Relaxed structures from a DFT study of the reaction C4H9S* + H2 → BuSH + H* at a full inhibitor layer of butanethiol (bound by BuSH + OH* → C4H9S* + H2O; 5.6 per nm²) on Cu2O(100) with 5.6 bridging OH per nm² (a model of copper's native oxide)

They can include metastable forms and reference structures, such as a clean host or a free molecule. Learned potentials proposed many of the starting structures, and made any amorphous part.

A slab (C32Cu64H82O32S8), relaxed in r2SCAN+rVV10 with the first 56 atoms held:
218
Lattice="11.9648 0 0 0 11.9648 0 0 0 30" pbc="T T F"
H 2.984 0.804 6.008
H 8.967 0.816 6.012
H 5.975 3.802 6.002
H 11.955 3.81 6.005
H 2.991 6.791 6.003
H 8.97 6.787 6
H 5.982 9.79 6.003
H 11.963 9.783 6.015
O 5.976 2.989 6.521
O 11.957 2.994 6.521
O 2.989 5.976 6.522
O 8.971 5.975 6.521
O 5.98 8.975 6.521
O 11.962 8.967 6.53
O 2.984 11.954 6.526
O 8.966 11.963 6.525
Cu 1.565 0.014 7.71
Cu 4.402 0.014 7.711
Cu 7.549 0.019 7.712
Cu 10.384 0.017 7.71
Cu 1.411 3.013 7.706
Cu 4.558 3.011 7.706
Cu 7.394 3.013 7.707
Cu 10.54 3.014 7.707
Cu 1.57 6.001 7.707
Cu 4.406 5.999 7.709
Cu 7.552 5.999 7.706
Cu 10.388 6.001 7.708
Cu 1.416 8.988 7.714
Cu 4.563 8.997 7.707
Cu 7.397 8.995 7.708
Cu 10.542 8.988 7.713
O 5.975 0.001 8.656
O 2.984 2.989 8.651
O 8.967 2.991 8.653
O 5.98 5.982 8.652
O 11.962 5.983 8.652
O 2.992 8.972 8.655
O 8.968 8.971 8.656
O 11.957 11.963 8.655
Cu 2.983 1.487 9.713
Cu 5.978 1.505 9.71
Cu 8.969 1.488 9.714
Cu 11.959 1.503 9.708
Cu 2.985 4.491 9.708
Cu 5.98 4.481 9.716
Cu 8.97 4.493 9.71
Cu 11.96 4.482 9.714
Cu 2.989 7.469 9.715
Cu 5.978 7.486 9.708
Cu 8.969 7.469 9.718
Cu 11.961 7.485 9.71
Cu 2.986 10.476 9.71
Cu 5.977 10.463 9.717
Cu 8.969 10.476 9.71
Cu 11.958 10.46 9.715
O 5.995 2.991 10.793
O 11.946 2.988 10.782
O 2.988 5.979 10.783
O 8.965 5.979 10.788
O 0.079 8.967 10.795
O 5.907 8.971 10.793
O 3.011 11.963 10.804
O 8.995 11.962 10.791
Cu 4.475 5.962 11.847
Cu 10.471 5.962 11.832
Cu 7.434 8.955 11.811
Cu 10.533 8.955 11.846
Cu 10.497 11.93 11.849
Cu 4.517 0.03 11.866
Cu 7.515 0.025 11.874
Cu 1.467 2.941 11.853
Cu 4.499 2.981 11.853
Cu 7.492 2.996 11.858
Cu 10.49 2.986 11.899
Cu 1.509 5.971 11.856
Cu 7.483 5.977 11.867
Cu 1.55 9.027 11.909
Cu 1.511 11.945 11.868
Cu 4.477 9.05 11.952
O 8.968 8.926 12.805
O 6.02 0.078 12.924
O 2.978 2.938 12.879
O 8.979 3.025 12.929
O 0.002 5.935 12.88
O 5.967 5.958 12.893
O 0.016 11.899 12.92
O 3 9.147 13.042
Cu 0.012 1.579 13.825
Cu 9.184 7.396 13.846
Cu 0.083 10.238 13.805
Cu 9.125 1.427 13.883
Cu 3.419 1.487 13.943
Cu 0.116 4.353 13.863
Cu 6.268 4.418 13.893
Cu 3.177 4.479 13.892
Cu 9.126 4.599 13.934
Cu 0.166 7.49 13.891
Cu 3.158 7.501 13.915
Cu 6.112 7.529 13.878
Cu 6.166 10.432 13.867
Cu 9.114 10.44 13.876
Cu 6.201 1.636 13.975
Cu 3.275 10.692 14.072
S 3.624 5.97 15.329
S 9.547 11.906 15.349
S 0.544 2.941 15.394
S 6.862 3.074 15.433
S 9.702 6.042 15.404
S 0.686 8.903 15.388
S 6.608 8.968 15.359
S 4.04 0.161 15.48
H 1.339 5.773 16.115
H 4.305 8.844 16.121
H 0.761 11.429 16.055
H 0.197 11.916 16.083
H 10.202 2.818 16.152
H 10.385 8.72 16.22
H 7.262 11.755 16.157
H 7.435 5.945 16.256
H 4.626 3.088 16.359
C 8.226 0.003 16.627
H 2.016 0.904 16.586
C 11.153 3.051 16.639
C 2.295 5.981 16.604
C 5.263 9.031 16.616
C 8.401 6.198 16.7
C 11.34 8.996 16.674
C 5.616 3.292 16.774
C 2.987 0.569 16.94
H 11.12 4.097 16.949
H 8.208 1.038 16.972
H 5.645 4.351 17.042
H 2.26 7.005 16.979
H 8.373 7.257 16.969
H 11.284 10.046 16.968
H 5.254 10.062 16.975
H 2.53 3.975 17.328
H 3.479 1.425 17.403
H 5.425 7.031 17.371
H 8.477 9.982 17.405
H 2.516 10.488 17.414
H 11.345 1.092 17.487
H 8.642 4.276 17.615
H 11.633 7.063 17.556
H 5.781 1.361 17.692
C 2.573 4.997 17.724
C 11.42 2.133 17.816
C 5.5 8.056 17.752
C 8.512 11.014 17.773
C 8.711 5.33 17.905
C 11.668 8.114 17.864
C 2.878 11.388 17.927
C 5.922 2.411 17.971
H 3.591 5.149 18.1
H 6.521 8.178 18.13
H 9.53 11.182 18.142
H 0.484 2.279 18.166
H 6.98 2.516 18.243
H 9.748 5.5 18.221
H 0.732 8.31 18.191
H 3.876 11.146 18.31
H 0.564 4.989 18.489
H 3.489 8.196 18.508
H 6.502 11.061 18.541
H 9.427 2.226 18.617
H 6.739 5.494 18.743
H 9.686 8.175 18.693
H 0.941 11.875 18.704
H 4.006 2.778 18.882
C 1.578 5.16 18.869
C 4.512 8.268 18.896
C 7.522 11.202 18.919
C 10.455 2.361 18.973
C 10.714 8.354 19.028
C 7.775 5.617 19.074
C 1.953 11.728 19.091
C 5.057 2.756 19.18
H 1.599 6.2 19.212
H 7.573 0.275 19.265
H 10.526 3.403 19.304
H 4.618 9.292 19.27
H 10.757 9.412 19.312
H 7.874 6.671 19.359
H 2.256 0.725 19.526
H 5.292 3.775 19.511
H 1.818 3.185 19.746
H 4.588 6.258 19.719
H 7.704 9.218 19.786
H 1.66 9.687 19.763
H 10.63 0.383 19.853
H 4.98 0.765 20.035
H 7.925 3.68 20.044
C 1.844 4.235 20.049
H 10.979 6.426 19.993
C 4.697 7.294 20.051
C 7.767 10.265 20.094
C 10.716 1.432 20.151
C 11.016 7.489 20.245
C 1.939 10.66 20.175
C 5.231 1.785 20.34
C 8.031 4.739 20.291
H 11.724 1.578 20.549
H 2.827 4.428 20.486
H 5.692 7.394 20.493
H 8.761 10.422 20.521
H 0.051 7.698 20.636
H 2.925 10.55 20.635
H 6.264 1.776 20.699
H 9.042 4.887 20.678
H 1.096 4.371 20.834
H 3.961 7.469 20.839
H 7.034 10.424 20.887
H 10.007 1.606 20.963
H 10.298 7.669 21.048
H 1.226 10.904 20.966
H 7.329 4.966 21.097
H 4.588 2.052 21.181

A slab (C32Cu64H82O32S8), relaxed in r2SCAN+rVV10 with the first 56 atoms held:
218
Lattice="11.9648 0 0 0 11.9648 0 0 0 30" pbc="T T F"
H 2.984 0.804 6.008
H 8.967 0.816 6.012
H 5.975 3.802 6.002
H 11.955 3.81 6.005
H 2.991 6.791 6.003
H 8.97 6.787 6
H 5.982 9.79 6.003
H 11.963 9.783 6.015
O 5.976 2.989 6.521
O 11.957 2.994 6.521
O 2.989 5.976 6.522
O 8.971 5.975 6.521
O 5.98 8.975 6.521
O 11.962 8.967 6.53
O 2.984 11.954 6.526
O 8.966 11.963 6.525
Cu 1.565 0.014 7.71
Cu 4.402 0.014 7.711
Cu 7.549 0.019 7.712
Cu 10.384 0.017 7.71
Cu 1.411 3.013 7.706
Cu 4.558 3.011 7.706
Cu 7.394 3.013 7.707
Cu 10.54 3.014 7.707
Cu 1.57 6.001 7.707
Cu 4.406 5.999 7.709
Cu 7.552 5.999 7.706
Cu 10.388 6.001 7.708
Cu 1.416 8.988 7.714
Cu 4.563 8.997 7.707
Cu 7.397 8.995 7.708
Cu 10.542 8.988 7.713
O 5.975 0.001 8.656
O 2.984 2.989 8.651
O 8.967 2.991 8.653
O 5.98 5.982 8.652
O 11.962 5.983 8.652
O 2.992 8.972 8.655
O 8.968 8.971 8.656
O 11.957 11.963 8.655
Cu 2.983 1.487 9.713
Cu 5.978 1.505 9.71
Cu 8.969 1.488 9.714
Cu 11.959 1.503 9.708
Cu 2.985 4.491 9.708
Cu 5.98 4.481 9.716
Cu 8.97 4.493 9.71
Cu 11.96 4.482 9.714
Cu 2.989 7.469 9.715
Cu 5.978 7.486 9.708
Cu 8.969 7.469 9.718
Cu 11.961 7.485 9.71
Cu 2.986 10.476 9.71
Cu 5.977 10.463 9.717
Cu 8.969 10.476 9.71
Cu 11.958 10.46 9.715
O 0.009 2.989 10.784
O 5.98 2.991 10.793
O 2.993 5.979 10.781
O 8.961 5.979 10.787
O 0.074 8.966 10.794
O 5.912 8.971 10.794
O 3.012 11.963 10.805
O 8.98 11.962 10.791
Cu 7.483 2.998 11.848
Cu 10.473 5.945 11.821
Cu 4.476 5.972 11.848
Cu 10.53 8.949 11.846
Cu 7.436 8.954 11.815
Cu 10.488 11.946 11.84
Cu 4.508 0.03 11.881
Cu 7.503 0.026 11.88
Cu 1.493 2.933 11.863
Cu 4.501 2.97 11.879
Cu 10.506 2.987 11.889
Cu 1.515 5.954 11.853
Cu 7.479 5.984 11.865
Cu 1.548 9.037 11.904
Cu 4.479 9.056 11.948
Cu 1.503 11.958 11.855
O 8.968 8.92 12.813
O 6.012 0.072 12.939
O 2.989 2.924 12.918
O 8.981 3.032 12.901
O 0.005 5.893 12.867
O 5.967 5.972 12.894
O 0.008 11.93 12.908
O 2.999 9.164 13.033
Cu 0.016 1.623 13.8
Cu 9.202 7.38 13.837
Cu 0.036 10.245 13.756
Cu 9.13 1.448 13.874
Cu 0.156 4.329 13.87
Cu 6.256 4.423 13.882
Cu 3.176 4.49 13.902
Cu 9.134 4.593 13.923
Cu 0.109 7.464 13.864
Cu 3.188 7.529 13.917
Cu 6.112 7.541 13.886
Cu 6.186 10.427 13.882
Cu 9.108 10.448 13.872
Cu 3.409 1.484 14.009
Cu 6.196 1.641 13.967
Cu 3.311 10.685 14.085
S 3.638 5.994 15.328
S 0.641 8.9 15.327
S 9.542 11.924 15.339
S 0.603 2.93 15.409
S 6.845 3.083 15.426
S 9.738 6.023 15.39
S 6.658 8.961 15.368
S 4.039 0.138 15.527
H 0.772 11.454 15.768
H 0.348 0.073 15.96
H 1.354 5.817 16.119
H 10.261 2.831 16.157
H 10.354 8.783 16.205
H 4.372 8.878 16.177
H 7.258 11.776 16.152
H 7.481 5.917 16.262
H 4.615 3.025 16.374
C 8.223 0.031 16.617
C 2.31 6.028 16.604
C 11.326 9.034 16.639
H 2.082 0.926 16.725
C 11.213 3.039 16.653
C 8.448 6.183 16.695
C 5.343 9.04 16.654
C 5.598 3.296 16.767
H 11.304 10.089 16.926
C 2.983 0.396 17.026
H 8.203 1.07 16.95
H 11.193 4.079 16.984
H 5.579 4.365 16.995
H 2.28 7.058 16.965
H 8.414 7.243 16.956
H 5.365 10.069 17.018
H 2.257 10.348 17.008
H 2.544 4.031 17.356
H 5.494 7.033 17.391
H 8.463 10.02 17.421
H 11.364 1.061 17.465
H 11.607 7.1 17.521
H 8.724 4.271 17.618
H 3.577 1.063 17.655
C 2.587 5.058 17.737
C 2.678 11.052 17.733
H 5.865 1.412 17.751
C 11.451 2.094 17.816
C 5.582 8.053 17.781
C 11.651 8.151 17.828
C 8.515 11.056 17.773
C 8.778 5.327 17.903
C 5.962 2.477 17.99
H 3.603 5.215 18.113
H 6.608 8.164 18.148
H 3.616 10.613 18.08
H 9.542 11.218 18.122
H 0.511 2.218 18.188
H 7.018 2.64 18.239
H 9.813 5.515 18.214
H 0.716 8.34 18.153
H 0.574 5.078 18.496
H 9.445 2.193 18.581
H 3.579 8.179 18.57
H 6.52 11.151 18.577
H 0.789 11.64 18.588
H 6.806 5.455 18.742
H 9.673 8.21 18.666
H 4.047 2.737 18.936
C 1.59 5.239 18.878
C 4.609 8.253 18.942
C 1.729 11.189 18.922
C 7.55 11.272 18.934
C 10.467 2.326 18.957
C 10.701 8.399 18.994
C 7.84 5.606 19.071
C 5.105 2.823 19.202
H 1.621 6.28 19.215
H 7.63 0.345 19.273
H 10.535 3.368 19.285
H 7.915 6.665 19.344
H 4.719 9.274 19.328
H 10.739 9.46 19.264
H 1.477 10.183 19.275
H 5.259 3.876 19.463
H 4.711 6.236 19.742
H 10.637 0.352 19.849
H 2.53 1.054 19.795
H 1.789 3.266 19.764
H 7.705 9.29 19.811
H 10.985 6.486 19.981
C 2.31 0.023 20.081
C 10.703 1.403 20.144
H 8.049 3.685 20.059
C 1.842 4.317 20.062
C 4.818 7.268 20.084
C 7.797 10.337 20.111
H 5.254 0.891 20.172
C 11.014 7.552 20.219
C 8.118 4.749 20.297
C 5.405 1.947 20.41
H 3.244 11.538 20.429
H 2.832 4.488 20.492
H 5.818 7.37 20.513
H 8.802 10.475 20.518
H 11.696 1.564 20.568
H 0.049 7.773 20.605
H 6.441 2.067 20.737
H 9.122 4.933 20.688
H 1.622 0.056 20.929
H 9.969 1.574 20.935
H 1.102 4.473 20.851
H 4.092 7.43 20.884
H 7.083 10.517 20.917
H 10.298 7.735 21.024
H 7.405 4.959 21.097
H 4.757 2.194 21.253

A slab (C32Cu64H80O32S8), relaxed in r2SCAN+rVV10 with the first 56 atoms held:
216
Lattice="11.9648 0 0 0 11.9648 0 0 0 30" pbc="T T F"
H 2.984 0.804 6.008
H 8.967 0.816 6.012
H 5.975 3.802 6.002
H 11.955 3.81 6.005
H 2.991 6.791 6.003
H 8.97 6.787 6
H 5.982 9.79 6.003
H 11.963 9.783 6.015
O 5.976 2.989 6.521
O 11.957 2.994 6.521
O 2.989 5.976 6.522
O 8.971 5.975 6.521
O 5.98 8.975 6.521
O 11.962 8.967 6.53
O 2.984 11.954 6.526
O 8.966 11.963 6.525
Cu 1.565 0.014 7.71
Cu 4.402 0.014 7.711
Cu 7.549 0.019 7.712
Cu 10.384 0.017 7.71
Cu 1.411 3.013 7.706
Cu 4.558 3.011 7.706
Cu 7.394 3.013 7.707
Cu 10.54 3.014 7.707
Cu 1.57 6.001 7.707
Cu 4.406 5.999 7.709
Cu 7.552 5.999 7.706
Cu 10.388 6.001 7.708
Cu 1.416 8.988 7.714
Cu 4.563 8.997 7.707
Cu 7.397 8.995 7.708
Cu 10.542 8.988 7.713
O 5.975 0.001 8.656
O 2.984 2.989 8.651
O 8.967 2.991 8.653
O 5.98 5.982 8.652
O 11.962 5.983 8.652
O 2.992 8.972 8.655
O 8.968 8.971 8.656
O 11.957 11.963 8.655
Cu 2.983 1.487 9.713
Cu 5.978 1.505 9.71
Cu 8.969 1.488 9.714
Cu 11.959 1.503 9.708
Cu 2.985 4.491 9.708
Cu 5.98 4.481 9.716
Cu 8.97 4.493 9.71
Cu 11.96 4.482 9.714
Cu 2.989 7.469 9.715
Cu 5.978 7.486 9.708
Cu 8.969 7.469 9.718
Cu 11.961 7.485 9.71
Cu 2.986 10.476 9.71
Cu 5.977 10.463 9.717
Cu 8.969 10.476 9.71
Cu 11.958 10.46 9.715
O -0.001 2.99 10.789
O 5.99 2.991 10.792
O 2.99 5.977 10.79
O 8.984 5.978 10.794
O 0.009 8.97 10.793
O 5.984 8.971 10.79
O 2.998 11.962 10.791
O 8.973 11.963 10.791
Cu 7.498 0.002 11.883
Cu 1.496 2.982 11.851
Cu 4.512 2.987 11.879
Cu 7.487 2.992 11.855
Cu 10.491 2.995 11.883
Cu 1.517 5.982 11.883
Cu 4.487 5.973 11.85
Cu 7.502 5.978 11.876
Cu 10.479 5.981 11.86
Cu 1.506 8.972 11.856
Cu 4.511 8.973 11.884
Cu 7.482 8.964 11.851
Cu 10.496 8.968 11.88
Cu 1.52 11.96 11.879
Cu 4.494 11.963 11.856
Cu 10.469 11.956 11.854
O 5.987 0.005 12.916
O 2.993 2.975 12.901
O 8.98 3 12.916
O 0.008 5.989 12.919
O 5.986 5.97 12.899
O 2.999 8.979 12.915
O 8.979 8.961 12.903
O 0.003 11.951 12.903
Cu 3.167 1.402 13.888
Cu 9.133 1.412 13.884
Cu 0.182 1.54 13.915
Cu 6.174 1.566 13.921
Cu 0.158 4.399 13.885
Cu 6.149 4.394 13.883
Cu 3.173 4.528 13.915
Cu 9.175 4.557 13.923
Cu 3.162 7.395 13.888
Cu 9.155 7.389 13.891
Cu 0.196 7.549 13.922
Cu 6.158 7.527 13.91
Cu 0.185 10.379 13.89
Cu 6.152 10.384 13.885
Cu 3.185 10.538 13.922
Cu 9.148 10.518 13.914
S 3.668 0.009 15.421
S 9.617 0 15.404
S 0.648 2.987 15.405
S 6.655 3.004 15.418
S 3.642 5.976 15.403
S 9.648 5.993 15.424
S 0.684 8.984 15.421
S 6.637 8.968 15.403
H 4.363 2.783 16.178
H 10.321 2.762 16.163
H 1.349 5.757 16.162
H 7.354 5.769 16.178
H 4.345 8.753 16.162
H 10.356 8.768 16.177
H 7.325 11.741 16.165
H 1.377 11.756 16.181
C 2.315 0.07 16.669
C 8.263 0.052 16.653
C 11.258 3.038 16.653
C 5.3 3.062 16.667
C 2.287 6.032 16.651
C 8.29 6.049 16.669
C 5.283 9.026 16.652
C 11.292 9.046 16.667
H 2.233 1.116 16.973
H 8.182 1.097 16.962
H 5.218 4.108 16.971
H 11.177 4.082 16.962
H 2.208 7.076 16.959
H 8.206 7.094 16.973
H 5.206 10.07 16.96
H 11.211 10.092 16.969
H 5.636 1.12 17.51
H 11.596 1.093 17.489
H 2.622 4.087 17.489
H 8.627 4.108 17.512
H 5.616 7.079 17.488
H 11.627 7.105 17.511
H 2.653 10.094 17.513
H 8.603 10.072 17.489
C 11.558 2.133 17.832
C 5.602 2.161 17.849
C 2.585 5.126 17.831
C 5.581 8.119 17.83
C 11.59 8.146 17.85
C 8.566 11.112 17.832
C 8.59 5.148 17.851
C 2.616 11.134 17.852
H 0.588 2.371 18.229
H 6.598 2.399 18.242
H 3.579 5.365 18.229
H 9.584 5.388 18.248
H 0.62 8.385 18.247
H 6.574 8.356 18.229
H 3.611 11.374 18.247
H 9.561 11.351 18.227
H 9.531 2.038 18.54
H 0.558 5.034 18.538
H 3.553 8.027 18.536
H 6.54 11.02 18.544
H 3.577 2.069 18.562
H 6.562 5.052 18.558
H 9.563 8.05 18.554
H 0.59 11.039 18.561
C 10.522 2.282 18.941
C 1.549 5.277 18.939
C 4.543 8.27 18.938
C 7.532 11.262 18.943
C 4.569 2.316 18.96
C 7.552 5.299 18.959
C 10.552 8.298 18.956
C 1.581 11.286 18.961
H 7.485 0.348 19.248
H 10.473 3.333 19.244
H 1.5 6.328 19.243
H 4.495 9.321 19.242
H 1.529 0.374 19.261
H 4.519 3.368 19.259
H 7.5 6.351 19.259
H 10.5 9.35 19.256
H 4.901 0.396 19.923
H 10.858 0.359 19.896
H 1.879 3.353 19.894
H 7.888 3.379 19.92
H 4.873 6.345 19.894
H 10.884 6.378 19.919
H 7.866 9.337 19.895
H 1.915 9.366 19.922
C 10.809 1.418 20.161
C 4.858 1.456 20.183
C 1.834 4.412 20.159
C 7.839 4.439 20.182
C 4.827 7.405 20.159
C 10.838 7.439 20.18
C 1.869 10.426 20.184
C 7.821 10.396 20.162
H 5.819 1.723 20.631
H 11.765 1.686 20.617
H 2.793 4.677 20.613
H 8.797 4.708 20.635
H 5.785 7.671 20.614
H 11.796 7.707 20.634
H 2.828 10.694 20.635
H 8.779 10.661 20.615
H 10.032 1.536 20.92
H 4.088 1.583 20.946
H 1.06 4.534 20.92
H 7.064 4.56 20.942
H 4.052 7.526 20.918
H 10.063 7.562 20.94
H 1.095 10.549 20.945
H 7.047 10.515 20.924

A slab (C28Cu64H72O32S7), relaxed in r2SCAN+rVV10 with the first 56 atoms held:
203
Lattice="11.9648 0 0 0 11.9648 0 0 0 30" pbc="T T F"
H 2.984 0.804 6.008
H 8.967 0.816 6.012
H 5.975 3.802 6.002
H 11.955 3.81 6.005
H 2.991 6.791 6.003
H 8.97 6.787 6
H 5.982 9.79 6.003
H 11.963 9.783 6.015
O 5.976 2.989 6.521
O 11.957 2.994 6.521
O 2.989 5.976 6.522
O 8.971 5.975 6.521
O 5.98 8.975 6.521
O 11.962 8.967 6.53
O 2.984 11.954 6.526
O 8.966 11.963 6.525
Cu 1.565 0.014 7.71
Cu 4.402 0.014 7.711
Cu 7.549 0.019 7.712
Cu 10.384 0.017 7.71
Cu 1.411 3.013 7.706
Cu 4.558 3.011 7.706
Cu 7.394 3.013 7.707
Cu 10.54 3.014 7.707
Cu 1.57 6.001 7.707
Cu 4.406 5.999 7.709
Cu 7.552 5.999 7.706
Cu 10.388 6.001 7.708
Cu 1.416 8.988 7.714
Cu 4.563 8.997 7.707
Cu 7.397 8.995 7.708
Cu 10.542 8.988 7.713
O 5.975 0.001 8.656
O 2.984 2.989 8.651
O 8.967 2.991 8.653
O 5.98 5.982 8.652
O 11.962 5.983 8.652
O 2.992 8.972 8.655
O 8.968 8.971 8.656
O 11.957 11.963 8.655
Cu 2.983 1.487 9.713
Cu 5.978 1.505 9.71
Cu 8.969 1.488 9.714
Cu 11.959 1.503 9.708
Cu 2.985 4.491 9.708
Cu 5.98 4.481 9.716
Cu 8.97 4.493 9.71
Cu 11.96 4.482 9.714
Cu 2.989 7.469 9.715
Cu 5.978 7.486 9.708
Cu 8.969 7.469 9.718
Cu 11.961 7.485 9.71
Cu 2.986 10.476 9.71
Cu 5.977 10.463 9.717
Cu 8.969 10.476 9.71
Cu 11.958 10.46 9.715
O 6.04 2.989 10.803
O 11.945 2.987 10.792
O 2.973 5.978 10.774
O 8.902 5.978 10.773
O 6.032 8.973 10.799
O 11.949 8.971 10.797
O 3.004 11.962 10.794
O 8.981 11.962 10.795
Cu 1.494 2.976 11.837
Cu 1.486 5.962 11.837
Cu 7.393 5.967 11.831
Cu 10.427 5.968 11.798
Cu 1.497 8.986 11.844
Cu 4.509 0.03 11.851
Cu 7.517 0.024 11.904
Cu 4.538 2.994 11.864
Cu 7.523 3.014 11.903
Cu 10.489 3.011 11.916
Cu 4.439 5.968 11.86
Cu 7.521 8.947 11.889
Cu 10.489 8.939 11.919
Cu 4.537 8.985 11.867
Cu 1.522 11.958 11.878
Cu 10.476 11.953 11.863
O 11.928 5.941 12.841
O 5.996 0.075 12.924
O 3.005 3 12.872
O 5.913 5.956 12.921
O 3.01 8.993 12.882
O 0.014 11.949 12.914
O 9.007 3.071 12.995
O 8.998 8.892 12.986
Cu 8.918 4.791 13.73
Cu 8.896 7.16 13.698
Cu 0.204 4.402 13.848
Cu 0.245 7.503 13.805
Cu 3.204 1.453 13.887
Cu 9.144 1.454 13.912
Cu 0.105 1.567 13.9
Cu 6.166 4.419 13.945
Cu 3.106 4.542 13.917
Cu 3.095 7.417 13.882
Cu 6.155 7.512 13.914
Cu 0.081 10.363 13.895
Cu 6.154 10.446 13.88
Cu 3.239 10.538 13.894
Cu 9.086 10.54 13.87
Cu 6.193 1.62 13.958
H 8.96 5.985 14.739
S 3.646 0.025 15.402
S 0.575 3.008 15.402
S 3.544 5.999 15.412
S 0.436 8.893 15.399
S 6.64 8.993 15.358
S 9.608 11.954 15.386
S 6.678 3.039 15.481
H 9.997 8.88 15.662
H 1.303 11.839 15.997
H 10.209 2.893 16.096
H 1.248 5.776 16.149
H 4.374 2.87 16.214
H 10.737 6.545 16.206
H 4.379 8.739 16.187
H 7.323 11.777 16.181
C 10.831 8.684 16.341
C 2.221 0.031 16.57
C 11.146 3.133 16.606
C 8.277 0.046 16.661
C 5.316 3.095 16.722
C 2.18 6.049 16.65
C 5.333 8.997 16.653
H 11.106 4.178 16.921
H 2.178 1.036 16.994
H 8.233 1.082 17.001
H 2.095 7.092 16.965
C 10.677 7.319 16.982
H 8.543 7.487 16.971
H 5.264 10.025 17.016
H 5.27 4.129 17.07
H 10.829 9.475 17.092
H 2.459 9.954 17.158
H 11.378 1.173 17.434
H 5.756 7.017 17.36
H 8.516 10.03 17.441
H 5.615 1.112 17.481
H 2.507 4.097 17.474
H 8.999 5.095 17.502
C 2.373 10.934 17.64
H 11.494 7.13 17.688
C 9.328 7.228 17.69
C 11.394 2.21 17.786
C 2.469 5.134 17.825
C 5.687 8.032 17.77
C 8.575 11.06 17.804
C 5.569 2.135 17.868
H 0.258 10.947 17.988
H 9.606 11.215 18.148
H 0.438 2.39 18.18
H 3.46 5.366 18.232
H 6.678 8.28 18.164
H 3.298 11.096 18.206
H 6.547 2.351 18.317
C 9.039 5.859 18.283
H 3.513 2.021 18.481
H 9.368 2.234 18.516
H 0.439 5.019 18.53
H 3.677 7.817 18.512
H 9.291 7.989 18.478
C 1.177 10.928 18.587
H 6.593 11.082 18.64
H 8.079 5.848 18.806
C 4.486 2.236 18.937
C 10.378 2.399 18.908
C 1.426 5.271 18.931
C 4.67 8.066 18.905
H 1.11 8.793 18.912
H 9.812 5.571 19.001
C 7.622 11.253 18.978
H 10.404 3.439 19.246
H 1.367 6.321 19.244
H 1.171 11.85 19.178
H 7.661 0.333 19.307
H 4.428 3.269 19.296
H 4.593 9.089 19.293
C 1.159 9.712 19.502
H 5.135 6.09 19.669
H 4.743 0.256 19.79
H 10.612 0.426 19.786
H 1.782 3.342 19.86
H 7.855 9.285 19.865
C 5.037 7.115 20.036
C 4.716 1.299 20.115
C 10.636 1.475 20.091
C 1.727 4.396 20.141
H 2.062 9.662 20.115
H 0.297 9.725 20.174
C 7.937 10.336 20.152
H 11.62 1.666 20.526
H 5.993 7.394 20.485
H 8.955 10.501 20.515
H 5.669 1.513 20.607
H 2.686 4.666 20.591
H 4.282 7.117 20.826
H 3.926 1.398 20.862
H 9.891 1.612 20.877
H 0.956 4.498 20.908
H 7.253 10.507 20.987
